Relaxed structures: La3Cu2BiO8

In La3Cu2BiO8, one Cu atom in 4 (site 1 of 2) was replaced by Fe or Co. All runs used one cell of 28 atoms, in which the atoms and the lattice relaxed.

La3Cu2BiO8 (P4mm), spin-polarized, relaxed in r2SCAN+rVV10:
{"group": "P4mm", "cell": {"a": 3.963, "c": 12.536}, "sites": [["Bi", "1b", 0.5, 0.5, 0.2015], ["Cu", "1a", 0, 0, 0.3522], ["Cu", "1b", 0.5, 0.5, 0.8559], ["La", "1a", 0, 0, 0.7038], ["La", "1a", 0, 0, 0], ["La", "1b", 0.5, 0.5, 0.4985], ["O", "2c", 0, 0.5, 0.1076], ["O", "2c", 0, 0.5, 0.3573], ["O", "2c", 0, 0.5, 0.6048], ["O", "2c", 0, 0.5, 0.8589]]}

Fe substituting for Cu (site 1 of 2) in La3Cu2BiO8 (P4mm), 1 in 4, spin-polarized, relaxed in r2SCAN:
{"group": "I4mm", "cell": {"a": 5.627, "c": 25.301}, "sites": [["Bi", "4b", 0, 0.5, 0.4021], ["Cu", "2a", 0, 0, 0.8236], ["Cu", "4b", 0, 0.5, 0.0719], ["Fe", "2a", 0, 0, 0.3229], ["La", "2a", 0, 0, 0.0025], ["La", "2a", 0, 0, 0.1479], ["La", "2a", 0, 0, 0.502], ["La", "2a", 0, 0, 0.6474], ["La", "4b", 0, 0.5, 0.2493], ["O", "8c", 0.2379, 0.2379, 0.3201], ["O", "8c", 0.2494, 0.2494, 0.9471], ["O", "8c", 0.2495, 0.2495, 0.697], ["O", "8c", 0.2499, 0.2499, 0.5703]]}

Fe substituting for Cu (site 1 of 2) in La3Cu2BiO8 (P4mm), 1 in 4, spin-polarized, relaxed in PBEsol:
{"group": "I4mm", "cell": {"a": 5.589, "c": 25.05}, "sites": [["Bi", "4b", 0, 0.5, 0.4014], ["Cu", "2a", 0, 0, 0.8232], ["Cu", "4b", 0, 0.5, 0.0721], ["Fe", "2a", 0, 0, 0.3223], ["La", "2a", 0, 0, 0.0025], ["La", "2a", 0, 0, 0.1475], ["La", "2a", 0, 0, 0.5019], ["La", "2a", 0, 0, 0.6469], ["La", "4b", 0, 0.5, 0.249], ["O", "8c", 0.236, 0.236, 0.3203], ["O", "8c", 0.2493, 0.2493, 0.9473], ["O", "8c", 0.2495, 0.2495, 0.6971], ["O", "8c", 0.2499, 0.2499, 0.5708]]}

Fe substituting for Cu (site 1 of 2) in La3Cu2BiO8 (P4mm), 1 in 4, spin-polarized, relaxed in r2SCAN+rVV10:
{"group": "I4mm", "cell": {"a": 5.611, "c": 25.148}, "sites": [["Bi", "4b", 0, 0.5, 0.4015], ["Cu", "2a", 0, 0, 0.8238], ["Cu", "4b", 0, 0.5, 0.072], ["Fe", "2a", 0, 0, 0.3231], ["La", "2a", 0, 0, 0.0022], ["La", "2a", 0, 0, 0.1475], ["La", "2a", 0, 0, 0.5018], ["La", "2a", 0, 0, 0.6471], ["La", "4b", 0, 0.5, 0.2494], ["O", "8c", 0.2383, 0.2383, 0.3205], ["O", "8c", 0.2494, 0.2494, 0.9469], ["O", "8c", 0.2495, 0.2495, 0.6971], ["O", "8c", 0.2499, 0.2499, 0.5705]]}

Co substituting for Cu (site 1 of 2) in La3Cu2BiO8 (P4mm), 1 in 4, spin-polarized, relaxed in r2SCAN:
{"group": "I4mm", "cell": {"a": 5.636, "c": 25.2}, "sites": [["Bi", "4b", 0, 0.5, 0.4016], ["Co", "2a", 0, 0, 0.3231], ["Cu", "2a", 0, 0, 0.8229], ["Cu", "4b", 0, 0.5, 0.0718], ["La", "2a", 0, 0, 0.0021], ["La", "2a", 0, 0, 0.1476], ["La", "2a", 0, 0, 0.502], ["La", "2a", 0, 0, 0.6475], ["La", "4b", 0, 0.5, 0.2495], ["O", "8c", 0.2421, 0.2421, 0.3205], ["O", "8c", 0.2498, 0.2498, 0.9467], ["O", "8c", 0.2498, 0.2498, 0.6973], ["O", "8c", 0.25, 0.25, 0.5704]]}

Co substituting for Cu (site 1 of 2) in La3Cu2BiO8 (P4mm), 1 in 4, spin-polarized, relaxed in PBEsol:
{"group": "I4mm", "cell": {"a": 5.589, "c": 25.012}, "sites": [["Bi", "4b", 0, 0.5, 0.4012], ["Co", "2a", 0, 0, 0.3232], ["Cu", "2a", 0, 0, 0.8242], ["Cu", "4b", 0, 0.5, 0.072], ["La", "2a", 0, 0, 0.0025], ["La", "2a", 0, 0, 0.1473], ["La", "2a", 0, 0, 0.5021], ["La", "2a", 0, 0, 0.647], ["La", "4b", 0, 0.5, 0.2491], ["O", "8c", 0.2367, 0.2367, 0.3201], ["O", "8c", 0.2495, 0.2495, 0.9471], ["O", "8c", 0.2496, 0.2496, 0.6973], ["O", "8c", 0.2499, 0.2499, 0.5707]]}

Co substituting for Cu (site 1 of 2) in La3Cu2BiO8 (P4mm), 1 in 4, spin-polarized, relaxed in r2SCAN+rVV10:
{"group": "I4mm", "cell": {"a": 5.62, "c": 25.049}, "sites": [["Bi", "4b", 0, 0.5, 0.401], ["Co", "2a", 0, 0, 0.3234], ["Cu", "2a", 0, 0, 0.8232], ["Cu", "4b", 0, 0.5, 0.0719], ["La", "2a", 0, 0, 0.0019], ["La", "2a", 0, 0, 0.1473], ["La", "2a", 0, 0, 0.5018], ["La", "2a", 0, 0, 0.6472], ["La", "4b", 0, 0.5, 0.2497], ["O", "8c", 0.2424, 0.2424, 0.3208], ["O", "8c", 0.2498, 0.2498, 0.9465], ["O", "8c", 0.2498, 0.2498, 0.6974], ["O", "8c", 0.25, 0.25, 0.5706]]}
